Relaxed point defects in MoS2 (P63/mmc)

Each is one defect in a periodic cell, named by the atoms that it adds and removes. Nearby atoms may have rearranged, and its site needn't be the most stable one. Unless it was free, the lattice is the bulk crystal's, which may come from another functional.

He in place of one Mo atom (HeMo37S76, charge -4), relaxed in r2SCAN+rVV10:
114
Lattice="-11.1056 -8.2438 0 1.5865 -13.7396 0 -3.173 -5.4959 12.4342" pbc="T T T"
S -4.805 -15.61 1.548
S -1.651 -15.611 1.55
S -7.945 -15.505 1.55
S -3.225 -12.865 1.548
S -9.532 -12.768 1.547
S -6.348 -12.825 1.543
S -7.873 -10.103 1.547
S -4.71 -10.097 1.547
S -6.282 -7.366 1.545
S -0.004 -7.254 1.547
S -6.416 -18.36 1.578
S -9.528 -18.181 1.557
S -0.12 -12.893 1.558
S -1.528 -10.11 1.575
S -11.115 -10.003 1.577
S -9.396 -7.398 1.561
S -3.137 -7.34 1.552
S -4.793 -4.609 1.553
S -1.598 -4.541 1.553
He -9.513 -20.151 3.105
Mo -6.289 -20.229 3.106
Mo -4.805 -17.436 3.106
Mo -7.98 -17.323 3.106
Mo -3.23 -14.694 3.107
Mo -0.092 -14.663 3.108
Mo -9.53 -14.585 3.107
Mo -6.356 -14.638 3.107
Mo -1.64 -11.977 3.105
Mo -11.117 -11.858 3.108
Mo -7.914 -11.91 3.107
Mo -4.773 -11.926 3.107
Mo -9.432 -9.172 3.108
Mo -6.286 -9.189 3.106
Mo -3.132 -9.178 3.106
Mo 0.025 -9.071 3.106
Mo -4.727 -6.441 3.106
Mo -1.581 -6.368 3.107
Mo -3.216 -3.681 3.107
S -6.416 -18.36 4.635
S -1.528 -10.11 4.636
S -11.115 -10.003 4.638
S -7.81 -21.139 4.654
S -3.206 -18.349 4.66
S -9.527 -18.186 4.65
S -4.805 -15.611 4.666
S -1.652 -15.612 4.664
S -11.11 -15.499 4.667
S -7.945 -15.507 4.664
S -3.224 -12.865 4.665
S -0.121 -12.893 4.654
S -9.532 -12.768 4.668
S -6.348 -12.825 4.671
S -7.872 -10.102 4.667
S -4.71 -10.097 4.666
S -6.283 -7.366 4.667
S -3.138 -7.341 4.661
S -1.599 -4.542 4.661
S -11.107 -22.899 7.761
S -9.517 -20.152 7.757
S -6.342 -20.152 7.76
S -11.102 -17.401 7.758
S -7.932 -17.403 7.757
S -4.756 -17.405 7.768
S -1.584 -17.404 7.774
S -12.691 -14.653 7.771
S -9.519 -14.654 7.766
S -6.342 -14.657 7.767
S -3.169 -14.656 7.767
S -11.107 -11.907 7.769
S -7.932 -11.908 7.768
S -4.757 -11.907 7.766
S -1.584 -11.909 7.759
S -9.519 -9.159 7.76
S -6.344 -9.157 7.764
S -3.17 -9.158 7.766
S -4.757 -6.409 7.771
Mo -9.52 -23.815 9.325
Mo -11.106 -21.069 9.318
Mo -7.93 -21.069 9.318
Mo -12.689 -18.321 9.322
Mo -9.519 -18.319 9.316
Mo -6.345 -18.32 9.323
Mo -3.173 -18.321 9.332
Mo -11.105 -15.572 9.325
Mo -7.931 -15.574 9.323
Mo -4.756 -15.574 9.325
Mo -1.584 -15.569 9.33
Mo -12.69 -12.824 9.332
Mo -9.52 -12.822 9.326
Mo -6.344 -12.825 9.325
Mo -3.171 -12.824 9.324
Mo -7.933 -10.075 9.322
Mo -4.758 -10.076 9.323
Mo -6.344 -7.326 9.326
Mo -3.173 -7.327 9.327
S -11.104 -22.895 10.887
S -7.932 -22.898 10.88
S -12.689 -20.151 10.881
S -9.517 -20.151 10.875
S -6.346 -20.15 10.882
S -11.103 -17.405 10.878
S -7.933 -17.405 10.878
S -4.759 -17.405 10.89
S -1.585 -17.402 10.892
S -12.689 -14.655 10.89
S -9.517 -14.656 10.883
S -6.343 -14.657 10.883
S -3.169 -14.654 10.889
S -11.104 -11.907 10.89
S -7.93 -11.906 10.882
S -4.757 -11.907 10.881
S -6.345 -9.16 10.881
S -3.17 -9.159 10.882
S -4.76 -6.411 10.893

He in place of one Mo atom (HeMo37S76, charge -2, atomic moments summing to 1.7 μB), relaxed in r2SCAN+rVV10:
114
Lattice="-11.1056 -8.2438 0 1.5865 -13.7396 0 -3.173 -5.4959 12.4342" pbc="T T T"
S -9.529 -18.182 1.538
S -4.801 -15.609 1.545
S -1.65 -15.609 1.55
S -0.125 -12.898 1.537
S -9.538 -12.779 1.545
S -6.352 -12.828 1.544
S -4.719 -10.094 1.546
S -9.4 -7.4 1.541
S -6.292 -7.362 1.548
S -6.412 -18.36 1.575
S -7.944 -15.515 1.551
S -3.224 -12.86 1.55
S -7.884 -10.106 1.55
S -1.534 -10.11 1.574
S -11.116 -10.012 1.575
S -3.148 -7.341 1.551
S -0.011 -7.264 1.551
S -4.793 -4.605 1.552
S -1.601 -4.548 1.552
He -9.517 -20.153 3.105
Mo -6.31 -20.232 3.106
Mo -4.801 -17.434 3.107
Mo -7.987 -17.339 3.107
Mo -3.229 -14.692 3.107
Mo -0.091 -14.652 3.105
Mo -9.53 -14.598 3.107
Mo -6.352 -14.646 3.106
Mo -1.628 -11.983 3.108
Mo -11.12 -11.867 3.107
Mo -7.925 -11.918 3.105
Mo -4.778 -11.919 3.106
Mo -9.441 -9.159 3.106
Mo -6.296 -9.188 3.106
Mo -3.138 -9.178 3.107
Mo 0.036 -9.09 3.106
Mo -4.735 -6.434 3.107
Mo -1.592 -6.377 3.108
Mo -3.211 -3.682 3.107
S -6.412 -18.361 4.639
S -1.535 -10.11 4.64
S -11.116 -10.012 4.637
S -7.815 -21.142 4.672
S -3.206 -18.345 4.662
S -9.527 -18.185 4.674
S -4.802 -15.609 4.668
S -1.649 -15.608 4.664
S -11.116 -15.509 4.663
S -7.944 -15.515 4.662
S -3.226 -12.861 4.663
S -0.127 -12.897 4.677
S -9.537 -12.779 4.668
S -6.353 -12.828 4.667
S -7.883 -10.106 4.661
S -4.72 -10.094 4.667
S -6.293 -7.363 4.664
S -3.148 -7.342 4.664
S -1.601 -4.548 4.662
S -11.106 -22.9 7.766
S -9.518 -20.151 7.761
S -6.343 -20.151 7.764
S -11.105 -17.402 7.764
S -7.931 -17.403 7.764
S -4.757 -17.405 7.769
S -1.585 -17.403 7.774
S -12.691 -14.653 7.771
S -9.518 -14.655 7.769
S -6.343 -14.656 7.769
S -3.17 -14.656 7.769
S -11.106 -11.907 7.77
S -7.932 -11.907 7.769
S -4.758 -11.908 7.768
S -1.586 -11.907 7.765
S -9.519 -9.16 7.765
S -6.345 -9.159 7.767
S -3.171 -9.159 7.768
S -4.758 -6.41 7.77
Mo -9.519 -23.815 9.325
Mo -11.105 -21.069 9.32
Mo -7.931 -21.069 9.32
Mo -12.691 -18.32 9.324
Mo -9.519 -18.32 9.319
Mo -6.345 -18.32 9.324
Mo -3.173 -18.321 9.33
Mo -11.105 -15.572 9.325
Mo -7.931 -15.573 9.324
Mo -4.757 -15.573 9.324
Mo -1.585 -15.571 9.329
Mo -12.691 -12.824 9.331
Mo -9.519 -12.823 9.326
Mo -6.345 -12.824 9.325
Mo -3.171 -12.825 9.325
Mo -7.933 -10.076 9.324
Mo -4.759 -10.076 9.324
Mo -6.345 -7.328 9.325
Mo -3.172 -7.328 9.325
S -11.104 -22.897 10.884
S -7.932 -22.898 10.88
S -12.69 -20.152 10.88
S -9.517 -20.151 10.876
S -6.346 -20.151 10.88
S -11.103 -17.404 10.879
S -7.932 -17.404 10.878
S -4.759 -17.404 10.885
S -1.585 -17.403 10.889
S -12.69 -14.656 10.886
S -9.517 -14.656 10.882
S -6.343 -14.656 10.881
S -3.171 -14.655 10.885
S -11.104 -11.907 10.886
S -7.931 -11.906 10.881
S -4.758 -11.907 10.881
S -6.345 -9.159 10.881
S -3.172 -9.159 10.881
S -4.759 -6.412 10.886

He in place of one Mo atom (HeMo37S76), relaxed in r2SCAN+rVV10:
114
Lattice="-11.1056 -8.2438 0 1.5865 -13.7396 0 -3.173 -5.4959 12.4342" pbc="T T T"
S -9.564 -18.195 1.528
S -4.794 -15.611 1.54
S -0.102 -12.924 1.527
S -9.542 -12.798 1.54
S -6.353 -12.834 1.536
S -4.729 -10.09 1.543
S -9.393 -7.377 1.523
S -6.409 -18.352 1.569
S -1.652 -15.62 1.551
S -7.951 -15.542 1.552
S -3.206 -12.854 1.554
S -7.901 -10.098 1.553
S -1.551 -10.116 1.577
S -11.107 -10.029 1.568
S -6.289 -7.357 1.554
S -3.158 -7.341 1.559
S -0.027 -7.27 1.558
S -4.788 -4.605 1.556
S -1.606 -4.561 1.557
He -9.525 -20.158 3.107
Mo -6.328 -20.227 3.081
Mo -7.99 -17.36 3.132
Mo -4.798 -17.435 3.109
Mo -6.35 -14.656 3.098
Mo -3.222 -14.692 3.105
Mo -9.534 -14.616 3.105
Mo -0.08 -14.649 3.075
Mo -1.613 -11.979 3.142
Mo -11.121 -11.877 3.107
Mo -7.933 -11.928 3.096
Mo -4.78 -11.917 3.098
Mo -9.456 -9.154 3.129
Mo -6.308 -9.186 3.106
Mo -3.149 -9.179 3.112
Mo 0.035 -9.112 3.089
Mo -4.743 -6.428 3.119
Mo -1.601 -6.387 3.119
Mo -3.207 -3.684 3.117
S -6.402 -18.365 4.645
S -11.125 -10.024 4.639
S -7.845 -21.167 4.682
S -3.205 -18.34 4.674
S -9.502 -18.192 4.694
S -4.797 -15.607 4.668
S -1.636 -15.594 4.663
S -11.116 -15.534 4.663
S -7.938 -15.517 4.66
S -3.24 -12.86 4.66
S -0.138 -12.87 4.691
S -9.536 -12.795 4.665
S -6.356 -12.835 4.659
S -7.888 -10.121 4.655
S -4.734 -10.096 4.668
S -1.545 -10.101 4.651
S -6.32 -7.358 4.663
S -3.161 -7.345 4.675
S -1.601 -4.556 4.672
S -11.106 -22.901 7.77
S -9.518 -20.152 7.766
S -6.345 -20.152 7.768
S -11.105 -17.403 7.769
S -7.931 -17.403 7.768
S -4.759 -17.406 7.77
S -1.585 -17.403 7.772
S -12.691 -14.654 7.771
S -9.517 -14.656 7.771
S -6.344 -14.656 7.77
S -3.171 -14.656 7.771
S -11.106 -11.907 7.771
S -7.932 -11.908 7.771
S -4.758 -11.908 7.77
S -1.586 -11.908 7.768
S -9.519 -9.161 7.768
S -6.346 -9.16 7.769
S -3.17 -9.161 7.77
S -4.759 -6.412 7.77
Mo -9.519 -23.816 9.326
Mo -11.106 -21.069 9.323
Mo -7.932 -21.069 9.323
Mo -12.691 -18.321 9.326
Mo -9.518 -18.321 9.323
Mo -6.345 -18.321 9.325
Mo -3.173 -18.322 9.327
Mo -11.105 -15.573 9.325
Mo -7.931 -15.573 9.326
Mo -4.758 -15.574 9.325
Mo -1.586 -15.572 9.328
Mo -12.691 -12.824 9.328
Mo -9.518 -12.824 9.326
Mo -6.345 -12.825 9.326
Mo -3.172 -12.825 9.326
Mo -7.932 -10.077 9.326
Mo -4.759 -10.077 9.325
Mo -6.345 -7.329 9.325
Mo -3.172 -7.329 9.324
S -11.104 -22.898 10.882
S -7.933 -22.9 10.881
S -12.691 -20.152 10.88
S -9.518 -20.152 10.878
S -6.345 -20.153 10.88
S -11.104 -17.404 10.88
S -7.931 -17.405 10.88
S -4.758 -17.405 10.882
S -1.585 -17.404 10.884
S -12.691 -14.656 10.882
S -9.518 -14.656 10.88
S -6.343 -14.657 10.881
S -3.173 -14.655 10.884
S -11.103 -11.908 10.884
S -7.931 -11.908 10.881
S -4.758 -11.907 10.881
S -6.345 -9.16 10.881
S -3.172 -9.158 10.88
S -4.759 -6.414 10.882

He in place of one Mo atom (HeMo37S76, charge -3, atomic moments summing to 0.9 μB), relaxed in r2SCAN+rVV10:
114
Lattice="-11.1056 -8.2438 0 1.5865 -13.7396 0 -3.173 -5.4959 12.4342" pbc="T T T"
S -4.813 -15.607 1.548
S -1.669 -15.616 1.548
S -0.147 -12.911 1.545
S -9.542 -12.771 1.55
S -6.359 -12.83 1.546
S -7.872 -10.107 1.546
S -4.718 -10.092 1.549
S -6.405 -18.352 1.57
S -9.538 -18.217 1.564
S -7.955 -15.523 1.556
S -3.233 -12.86 1.554
S -1.539 -10.108 1.576
S -11.119 -9.983 1.59
S -9.407 -7.405 1.555
S -6.301 -7.356 1.553
S -3.147 -7.336 1.553
S -0.011 -7.264 1.551
S -4.795 -4.608 1.556
S -1.599 -4.541 1.556
He -9.533 -20.181 3.114
Mo -6.307 -20.198 3.11
Mo -7.976 -17.355 3.11
Mo -4.806 -17.431 3.109
Mo -3.24 -14.696 3.109
Mo -0.13 -14.651 3.111
Mo -9.539 -14.594 3.109
Mo -6.364 -14.644 3.109
Mo -1.648 -11.966 3.11
Mo -11.121 -11.853 3.109
Mo -7.925 -11.915 3.109
Mo -4.785 -11.921 3.109
Mo -9.41 -9.15 3.11
Mo -6.295 -9.187 3.109
Mo -3.138 -9.172 3.109
Mo 0.032 -9.088 3.11
Mo -4.736 -6.438 3.109
Mo -1.59 -6.372 3.109
Mo -3.216 -3.683 3.109
S -6.404 -18.352 4.649
S -1.54 -10.108 4.643
S -11.119 -9.984 4.631
S -7.816 -21.148 4.67
S -3.208 -18.348 4.662
S -9.537 -18.216 4.655
S -4.813 -15.606 4.669
S -1.67 -15.618 4.671
S -11.117 -15.508 4.667
S -7.954 -15.523 4.662
S -3.234 -12.86 4.663
S -0.154 -12.914 4.681
S -9.541 -12.771 4.668
S -6.359 -12.83 4.671
S -7.87 -10.108 4.672
S -4.718 -10.092 4.668
S -6.3 -7.356 4.664
S -3.147 -7.337 4.665
S -1.599 -4.541 4.662
S -11.107 -22.9 7.766
S -9.519 -20.152 7.76
S -6.344 -20.151 7.764
S -11.105 -17.402 7.762
S -7.933 -17.403 7.761
S -4.757 -17.404 7.77
S -1.586 -17.404 7.776
S -12.692 -14.653 7.772
S -9.519 -14.654 7.768
S -6.344 -14.656 7.769
S -3.171 -14.655 7.77
S -11.108 -11.906 7.771
S -7.933 -11.908 7.77
S -4.759 -11.907 7.769
S -1.586 -11.908 7.764
S -9.519 -9.16 7.763
S -6.345 -9.158 7.767
S -3.171 -9.158 7.769
S -4.758 -6.41 7.772
Mo -9.521 -23.815 9.327
Mo -11.107 -21.069 9.321
Mo -7.932 -21.069 9.32
Mo -12.691 -18.321 9.325
Mo -9.52 -18.32 9.319
Mo -6.346 -18.32 9.325
Mo -3.174 -18.321 9.333
Mo -11.106 -15.572 9.326
Mo -7.932 -15.573 9.324
Mo -4.758 -15.573 9.326
Mo -1.586 -15.571 9.331
Mo -12.692 -12.824 9.333
Mo -9.52 -12.823 9.327
Mo -6.346 -12.825 9.327
Mo -3.172 -12.824 9.327
Mo -7.934 -10.075 9.324
Mo -4.759 -10.076 9.326
Mo -6.346 -7.327 9.326
Mo -3.173 -7.327 9.328
S -11.105 -22.897 10.887
S -7.933 -22.898 10.881
S -12.69 -20.152 10.883
S -9.518 -20.152 10.877
S -6.347 -20.15 10.881
S -11.104 -17.405 10.88
S -7.934 -17.405 10.879
S -4.76 -17.404 10.888
S -1.586 -17.403 10.892
S -12.69 -14.655 10.889
S -9.518 -14.656 10.883
S -6.344 -14.657 10.884
S -3.171 -14.655 10.889
S -11.105 -11.906 10.889
S -7.932 -11.906 10.883
S -4.758 -11.907 10.883
S -6.347 -9.159 10.882
S -3.172 -9.158 10.884
S -4.761 -6.412 10.89

He in place of one Mo atom (HeMo37S76, charge -1, atomic moments summing to 0.9 μB), relaxed in r2SCAN+rVV10:
114
Lattice="-11.1056 -8.2438 0 1.5865 -13.7396 0 -3.173 -5.4959 12.4342" pbc="T T T"
S -9.533 -18.213 1.54
S -4.794 -15.597 1.542
S -1.65 -15.606 1.548
S -0.144 -12.914 1.514
S -9.532 -12.779 1.542
S -6.349 -12.824 1.541
S -7.875 -10.098 1.548
S -4.715 -10.078 1.546
S -9.403 -7.393 1.531
S -3.145 -7.331 1.549
S -6.385 -18.343 1.563
S -7.943 -15.528 1.551
S -3.217 -12.846 1.555
S -1.535 -10.108 1.576
S -11.109 -9.994 1.573
S -6.298 -7.344 1.554
S -0.008 -7.267 1.551
S -4.78 -4.597 1.551
S -1.589 -4.542 1.551
He -9.539 -20.18 3.105
Mo -6.314 -20.19 3.103
Mo -7.968 -17.362 3.108
Mo -4.788 -17.421 3.105
Mo -3.223 -14.684 3.105
Mo -9.527 -14.601 3.105
Mo -6.35 -14.644 3.104
Mo -0.096 -14.638 3.096
Mo -1.621 -11.966 3.115
Mo -11.109 -11.856 3.104
Mo -7.923 -11.914 3.103
Mo -4.776 -11.907 3.103
Mo -6.297 -9.176 3.105
Mo -3.131 -9.164 3.108
Mo -9.422 -9.13 3.106
Mo 0.058 -9.097 3.106
Mo -4.73 -6.424 3.108
Mo -1.589 -6.373 3.108
Mo -3.2 -3.674 3.107
S -6.384 -18.344 4.648
S -1.536 -10.105 4.643
S -11.113 -9.992 4.63
S -7.824 -21.138 4.676
S -3.193 -18.335 4.663
S -9.524 -18.211 4.673
S -4.795 -15.596 4.668
S -1.645 -15.601 4.661
S -11.111 -15.511 4.663
S -7.94 -15.525 4.659
S -0.153 -12.906 4.698
S -9.531 -12.777 4.665
S -6.35 -12.825 4.665
S -3.227 -12.849 4.657
S -7.875 -10.101 4.66
S -4.717 -10.081 4.665
S -6.301 -7.345 4.659
S -3.145 -7.33 4.666
S -1.588 -4.54 4.661
S -11.105 -22.9 7.767
S -9.518 -20.151 7.762
S -6.343 -20.15 7.765
S -11.104 -17.401 7.765
S -7.931 -17.402 7.765
S -4.757 -17.404 7.769
S -1.584 -17.402 7.772
S -12.69 -14.653 7.769
S -9.517 -14.654 7.768
S -6.343 -14.655 7.768
S -3.17 -14.655 7.77
S -11.105 -11.905 7.769
S -7.931 -11.907 7.769
S -4.757 -11.907 7.768
S -1.586 -11.906 7.766
S -9.518 -9.16 7.765
S -6.344 -9.158 7.767
S -3.17 -9.159 7.768
S -4.757 -6.41 7.769
Mo -9.518 -23.815 9.324
Mo -11.105 -21.068 9.321
Mo -7.931 -21.068 9.32
Mo -12.69 -18.319 9.324
Mo -9.518 -18.319 9.32
Mo -6.345 -18.319 9.323
Mo -3.172 -18.32 9.328
Mo -11.104 -15.571 9.324
Mo -7.93 -15.572 9.324
Mo -4.757 -15.572 9.324
Mo -1.585 -15.571 9.328
Mo -12.69 -12.823 9.328
Mo -9.518 -12.822 9.324
Mo -6.344 -12.824 9.325
Mo -3.171 -12.824 9.325
Mo -7.932 -10.075 9.323
Mo -4.758 -10.075 9.324
Mo -6.345 -7.327 9.323
Mo -3.172 -7.327 9.323
S -11.103 -22.897 10.882
S -7.932 -22.898 10.879
S -12.689 -20.151 10.879
S -9.517 -20.151 10.876
S -6.345 -20.151 10.878
S -11.103 -17.403 10.878
S -7.931 -17.404 10.878
S -4.759 -17.402 10.882
S -1.585 -17.403 10.886
S -12.69 -14.655 10.882
S -9.517 -14.654 10.88
S -6.343 -14.655 10.88
S -3.171 -14.654 10.883
S -11.103 -11.906 10.883
S -7.93 -11.906 10.88
S -4.757 -11.906 10.88
S -6.345 -9.158 10.88
S -3.171 -9.157 10.88
S -4.758 -6.412 10.882

He in place of one Mo atom (HeMo17S36), loosely relaxed in HSE06:
54
Lattice="9.5191 0 0 4.7595 8.2438 0 0 0 12.4342" pbc="T T T"
S 7.928 6.439 1.537
S 11.073 6.389 1.55
S 1.692 0.875 1.559
S 4.814 0.899 1.556
S 7.922 0.855 1.58
S 3.117 3.64 1.579
S 6.366 3.632 1.59
S 9.465 3.77 1.576
S 4.774 6.417 1.568
Mo 12.644 7.341 3.038
Mo 3.183 1.75 3.055
Mo 4.741 4.559 3.089
Mo 7.956 4.633 3.075
Mo 11.048 4.624 3.134
Mo 6.401 7.313 3.13
Mo 9.521 7.327 3.086
Mo 6.337 1.774 3.151
He 9.661 1.925 3.4
S 4.724 0.887 4.626
S 3.128 3.624 4.605
S 6.361 3.664 4.621
S 4.74 6.424 4.596
S 7.966 6.399 4.642
S 11.117 6.47 4.623
S 1.732 0.758 4.682
S 7.81 0.885 4.658
S 9.536 3.892 4.705
S 3.169 1.831 7.763
S 6.34 1.829 7.76
S 9.515 1.831 7.759
S 4.753 4.579 7.762
S 7.926 4.579 7.764
S 11.102 4.58 7.762
S 6.34 7.324 7.763
S 9.513 7.326 7.764
S 12.688 7.326 7.763
Mo 1.585 0.918 9.292
Mo 4.758 0.918 9.293
Mo 7.931 0.918 9.292
Mo 3.171 3.665 9.295
Mo 6.344 3.665 9.293
Mo 9.517 3.666 9.291
Mo 4.757 6.413 9.296
Mo 7.93 6.413 9.295
Mo 11.105 6.414 9.294
S 3.167 1.829 10.826
S 6.342 1.83 10.823
S 9.514 1.831 10.823
S 4.754 4.577 10.826
S 7.927 4.577 10.825
S 11.1 4.578 10.824
S 6.341 7.328 10.825
S 9.514 7.326 10.824
S 12.686 7.328 10.827

He in place of one Mo atom (HeMo17S36, charge -1, atomic moments summing to 0.9 μB), loosely relaxed in HSE06:
54
Lattice="9.5191 0 0 4.7595 8.2438 0 0 0 12.4342" pbc="T T T"
S 7.809 0.833 1.54
S 1.691 0.837 1.552
S 4.756 0.904 1.585
S 6.368 3.645 1.597
S 3.167 3.662 1.588
S 9.504 3.732 1.572
S 7.953 6.408 1.556
S 11.078 6.394 1.572
S 4.761 6.461 1.596
He 9.509 1.675 3.108
Mo 3.171 1.8 3.101
Mo 6.328 1.783 3.116
Mo 4.763 4.593 3.105
Mo 7.988 4.602 3.105
Mo 11.064 4.583 3.109
Mo 6.426 7.35 3.106
Mo 9.513 7.314 3.104
Mo 12.617 7.341 3.095
S 4.743 0.901 4.627
S 3.168 3.66 4.622
S 6.366 3.65 4.622
S 9.512 3.739 4.644
S 11.085 6.404 4.635
S 4.757 6.465 4.608
S 1.692 0.827 4.661
S 7.793 0.837 4.679
S 7.957 6.404 4.653
S 3.178 1.848 7.789
S 6.351 1.848 7.788
S 9.524 1.848 7.788
S 4.765 4.597 7.789
S 7.938 4.596 7.788
S 11.11 4.596 7.787
S 6.351 7.344 7.789
S 9.524 7.344 7.79
S 12.697 7.345 7.788
Mo 1.595 0.935 9.322
Mo 4.768 0.937 9.321
Mo 7.94 0.935 9.321
Mo 3.181 3.684 9.321
Mo 6.355 3.683 9.321
Mo 9.527 3.683 9.321
Mo 4.767 6.432 9.322
Mo 7.939 6.43 9.321
Mo 11.115 6.431 9.321
S 3.177 1.848 10.855
S 6.351 1.848 10.854
S 9.524 1.848 10.854
S 4.765 4.596 10.854
S 7.938 4.595 10.854
S 11.11 4.596 10.854
S 6.351 7.345 10.854
S 9.524 7.344 10.853
S 12.696 7.345 10.855

He in place of one Mo atom (HeMo17S36, charge -2, atomic moments summing to 1.7 μB), loosely relaxed in HSE06:
54
Lattice="9.5191 0 0 4.7595 8.2438 0 0 0 12.4342" pbc="T T T"
S 1.697 0.841 1.558
S 4.772 0.902 1.573
S 7.865 0.873 1.564
S 3.134 3.641 1.592
S 6.362 3.646 1.591
S 9.511 3.802 1.561
S 4.754 6.429 1.591
S 7.944 6.421 1.561
S 11.098 6.431 1.569
Mo 3.185 1.766 3.103
Mo 6.339 1.787 3.105
He 9.658 1.898 3.123
Mo 4.747 4.569 3.104
Mo 7.959 4.627 3.105
Mo 11.054 4.627 3.105
Mo 6.398 7.321 3.104
Mo 9.521 7.328 3.103
Mo 12.651 7.337 3.102
S 4.771 0.9 4.634
S 7.86 0.872 4.647
S 3.135 3.641 4.616
S 6.361 3.646 4.618
S 4.753 6.43 4.616
S 7.946 6.42 4.646
S 11.099 6.432 4.638
S 1.702 0.836 4.655
S 9.512 3.806 4.652
S 3.169 1.832 7.786
S 6.343 1.831 7.785
S 9.516 1.833 7.787
S 4.755 4.581 7.788
S 7.929 4.58 7.786
S 11.1 4.581 7.785
S 6.341 7.329 7.787
S 9.514 7.329 7.788
S 12.687 7.331 7.785
Mo 1.587 0.919 9.322
Mo 4.758 0.921 9.322
Mo 7.931 0.919 9.322
Mo 3.17 3.666 9.322
Mo 6.345 3.665 9.322
Mo 9.518 3.669 9.321
Mo 4.757 6.417 9.322
Mo 7.929 6.414 9.322
Mo 11.106 6.415 9.322
S 3.168 1.831 10.86
S 6.344 1.83 10.86
S 9.516 1.833 10.857
S 4.755 4.58 10.856
S 7.929 4.58 10.857
S 11.101 4.581 10.858
S 6.342 7.329 10.859
S 9.515 7.328 10.856
S 12.687 7.331 10.859

He in place of one Mo atom (HeMo17S36, charge -3, atomic moments summing to 0.8 μB), loosely relaxed in HSE06:
54
Lattice="9.5191 0 0 4.7595 8.2438 0 0 0 12.4342" pbc="T T T"
S 1.692 0.83 1.561
S 7.818 0.842 1.56
S 4.751 0.905 1.58
S 3.15 3.655 1.587
S 6.343 3.657 1.586
S 9.504 3.716 1.586
S 7.954 6.389 1.564
S 11.071 6.394 1.557
S 4.748 6.475 1.61
He 9.52 1.672 3.116
Mo 3.179 1.798 3.105
Mo 6.31 1.805 3.105
Mo 4.744 4.594 3.105
Mo 7.952 4.586 3.105
Mo 11.056 4.595 3.104
Mo 6.441 7.329 3.106
Mo 9.512 7.3 3.105
Mo 12.585 7.331 3.106
S 4.752 0.903 4.63
S 3.149 3.655 4.622
S 6.343 3.656 4.623
S 9.504 3.712 4.62
S 7.956 6.387 4.646
S 4.748 6.474 4.603
S 1.7 0.825 4.654
S 7.814 0.837 4.656
S 11.071 6.391 4.652
S 6.353 1.849 7.784
S 3.178 1.85 7.785
S 9.525 1.85 7.786
S 4.765 4.601 7.788
S 7.94 4.597 7.784
S 11.108 4.597 7.784
S 6.352 7.347 7.786
S 9.524 7.347 7.787
S 12.695 7.349 7.783
Mo 1.597 0.936 9.322
Mo 4.768 0.94 9.323
Mo 7.939 0.936 9.322
Mo 3.179 3.684 9.322
Mo 6.357 3.684 9.322
Mo 9.527 3.687 9.323
Mo 4.767 6.437 9.323
Mo 7.938 6.431 9.323
Mo 11.116 6.431 9.323
S 3.177 1.849 10.861
S 6.353 1.848 10.861
S 9.525 1.85 10.858
S 4.765 4.599 10.857
S 7.939 4.597 10.86
S 11.11 4.597 10.86
S 6.353 7.348 10.861
S 9.525 7.346 10.857
S 12.695 7.349 10.861

He in place of one Mo atom (HeMo17S36, charge -4), loosely relaxed in HSE06:
54
Lattice="9.5191 0 0 4.7595 8.2438 0 0 0 12.4342" pbc="T T T"
S 1.683 0.848 1.575
S 4.76 0.908 1.562
S 7.864 0.879 1.585
S 3.149 3.648 1.592
S 6.374 3.65 1.593
S 9.514 3.797 1.566
S 4.759 6.443 1.6
S 7.951 6.423 1.565
S 11.1 6.423 1.562
Mo 3.197 1.784 3.106
Mo 6.322 1.786 3.101
He 9.649 1.911 3.111
Mo 4.758 4.577 3.105
Mo 7.963 4.641 3.105
Mo 11.077 4.627 3.104
Mo 6.414 7.319 3.106
Mo 9.518 7.325 3.105
Mo 12.639 7.324 3.109
S 1.697 0.843 4.647
S 4.766 0.906 4.647
S 7.867 0.87 4.627
S 3.148 3.65 4.618
S 6.374 3.646 4.612
S 9.51 3.79 4.639
S 4.762 6.44 4.616
S 7.952 6.423 4.645
S 11.098 6.418 4.648
S 3.164 1.831 7.779
S 6.342 1.826 7.78
S 9.512 1.832 7.786
S 4.752 4.58 7.786
S 7.928 4.579 7.781
S 11.096 4.577 7.78
S 6.34 7.325 7.781
S 9.513 7.327 7.784
S 12.682 7.328 7.78
Mo 1.587 0.913 9.319
Mo 4.753 0.926 9.321
Mo 7.926 0.915 9.321
Mo 3.164 3.661 9.321
Mo 6.345 3.662 9.319
Mo 9.514 3.671 9.324
Mo 4.754 6.417 9.324
Mo 7.923 6.409 9.322
Mo 11.107 6.405 9.322
S 3.163 1.827 10.863
S 6.341 1.826 10.863
S 9.513 1.829 10.857
S 4.753 4.577 10.857
S 7.925 4.579 10.862
S 11.099 4.576 10.864
S 6.341 7.329 10.863
S 9.514 7.326 10.859
S 12.683 7.33 10.864
